Relaxed surfaces of LaYB2O6 (R-3)

Miller indices refer to the conventional cell with roughly a = 5.1 Å, c = 17.1 Å. A slab's termination, or an adsorbate's site, needn't be the most stable one. Unless it was free, the lattice is the bulk crystal's, which may come from another functional.

A (10-14) slab (8 B, 4 La, 24 O and 4 Y atoms), relaxed in r2SCAN with the first 20 atoms held:
40
Lattice="5.0764 0 0 0 8.2287 0 0 0 26.7141" pbc="T T F"
O 1.937 3.177 10.905
O 3.312 7.287 11.053
La 0 1.965 11.814
B 2.538 4.072 11.764
O 3.912 4.132 11.846
Y 0 6.08 11.814
O 1.164 8.028 11.783
B 2.538 8.087 11.865
O 1.765 4.873 12.576
O 3.139 0.753 12.723
O 4.476 6.309 13.991
O 0.774 2.19 14.138
B 0 7.204 14.85
Y 2.538 0.983 14.9
O 3.702 2.931 14.868
B 0 2.99 14.95
La 2.538 5.097 14.9
O 1.374 7.263 14.931
O 4.303 8.005 15.661
O 0.601 3.885 15.809
O 4.371 8.191 8.018
O 1.193 4.378 8.061
O 1.456 0.883 8.611
O 3.907 4.699 8.553
B 0.063 0.871 8.669
B 0.172 4.958 8.745
Y 2.572 2.871 8.811
La 2.666 6.859 8.751
O 4.515 1.851 9.467
O 0.513 5.944 9.673
O 2.026 1.118 17.041
O 3.099 5.212 17.247
Y 5.042 4.191 17.903
La 4.948 0.203 17.964
B 2.366 2.105 17.969
B 2.475 6.192 18.046
O 1.082 6.179 18.103
O 3.707 2.364 18.161
O 1.345 2.684 18.653
O 3.243 7.1 18.696

A (01-12) slab (6 B, 3 La, 18 O and 3 Y atoms), relaxed in r2SCAN with the first 14 atoms held:
30
Lattice="5.0764 0 0 0 6.4763 0 0 0 29.5634" pbc="T T F"
O 3.702 6.356 12.708
B 0 6.297 12.79
O 3.912 3.125 12.935
B 2.538 3.184 12.853
O 1.765 2.654 13.863
O 0.601 5.75 13.903
La 2.538 0.508 14.782
Y 0 3.746 14.782
O 4.476 1.742 15.661
O 3.312 4.838 15.701
O 1.164 4.367 16.628
B 2.538 4.307 16.71
B 0 1.195 16.774
O 1.374 1.135 16.855
O 1.085 6.087 9.255
B 4.89 5.925 9.637
O 4.008 0.536 9.815
O 4.382 4.673 10.05
Y 2.48 5.703 10.831
La 4.917 2.456 10.871
O 1.968 3.58 11.645
O 0.835 0.468 11.905
O 4.241 0.548 17.658
O 3.109 3.912 17.919
Y 2.596 1.788 18.732
La 0.16 5.036 18.693
O 0.694 2.819 19.513
O 1.068 0.479 19.748
B 0.186 1.566 19.926
O 3.991 1.404 20.308

A (10-17) slab (20 B, 10 La, 60 O and 10 Y atoms), relaxed in r2SCAN with the first 34 atoms held:
100
Lattice="10.1527 0 0 -2.5382 11.7719 0 0 0 26.4237" pbc="T T F"
B 2.538 9.682 11.533
B 7.615 9.682 11.533
O -1.164 9.761 11.596
O 3.912 9.761 11.596
La 0 7.662 12.133
La 5.076 7.662 12.133
O 1.765 10.667 12.106
O 6.841 10.667 12.106
O 3.312 4.656 12.161
O 8.388 4.656 12.161
O 1.164 5.563 12.671
B 2.538 5.642 12.734
O 6.24 5.563 12.671
B 7.615 5.642 12.734
O 1.937 0.652 13.095
O 7.014 0.652 13.095
Y 0 3.691 13.212
Y 5.076 3.691 13.212
O 3.139 6.73 13.328
O 8.215 6.73 13.328
B 2.538 1.741 13.69
B 7.615 1.741 13.69
O 3.912 1.82 13.753
O 8.989 1.82 13.753
O 1.765 2.726 14.263
O 6.841 2.726 14.263
O 0.774 8.487 14.317
O 5.85 8.487 14.317
La 2.538 11.493 14.29
La 7.615 11.493 14.29
O -1.374 9.394 14.828
O 3.702 9.394 14.828
B 0 9.473 14.891
B 5.076 9.473 14.891
O 6.253 9.094 7.778
O 1.008 8.616 8.078
La 7.796 10.916 8.21
O -1.359 8.827 8.269
O 3.93 9.286 8.394
B 5.167 9.751 8.37
B -0.055 9.312 8.457
O 3.673 5.394 8.771
O 6.161 5.358 8.762
Y 7.177 7.48 9.003
Y 2.635 7.703 9.031
O -0.073 10.617 8.975
O 5.6 10.952 8.981
B 4.916 5.838 9.111
O -0.132 4.293 9.166
B -0.127 5.6 9.581
O 8.808 6.224 9.844
O 4.947 7.031 9.849
O 1.06 6.205 9.921
O 0.669 0.737 9.953
La 7.669 3.887 10.034
La 2.258 3.949 10.078
O 5.741 0.912 10.205
O 8.733 1.777 10.521
O 3.578 1.919 10.465
B -0.049 1.721 10.611
B 4.977 1.957 10.56
O 7.027 8.597 10.898
O 1.971 8.559 10.989
Y 0.063 11.677 10.972
Y 4.939 11.667 10.985
O 5.581 3.118 11.065
O 0.643 2.667 11.338
O 4.433 4.716 15.086
O -0.504 4.264 15.358
Y 7.752 7.487 15.439
O 0.567 10.596 15.435
Y 2.475 7.477 15.452
O 5.664 10.558 15.526
B 5.125 5.661 15.813
B 0.1 5.426 15.864
O 6.496 5.606 15.902
O 1.498 5.463 15.959
O -0.664 6.471 16.219
La 2.818 3.434 16.346
La 7.56 3.496 16.39
O 4.017 1.177 16.503
O 4.407 6.645 16.471
O 0.129 0.352 16.575
O 6.421 1.159 16.58
B 5.204 1.782 16.842
B 0.161 1.544 17.312
O 5.209 3.089 17.258
O 7.091 8.202 17.442
O 2.611 8.538 17.448
Y -0.096 11.451 17.393
Y 5.514 11.674 17.421
O 1.403 1.989 17.652
O 9.068 2.024 17.662
B 2.593 9.842 17.967
O -1.392 9.868 18.03
B 7.524 9.404 18.054
La 4.895 8.238 18.213
O 3.898 10.328 18.155
O 1.53 10.538 18.346
O 6.438 10.06 18.646
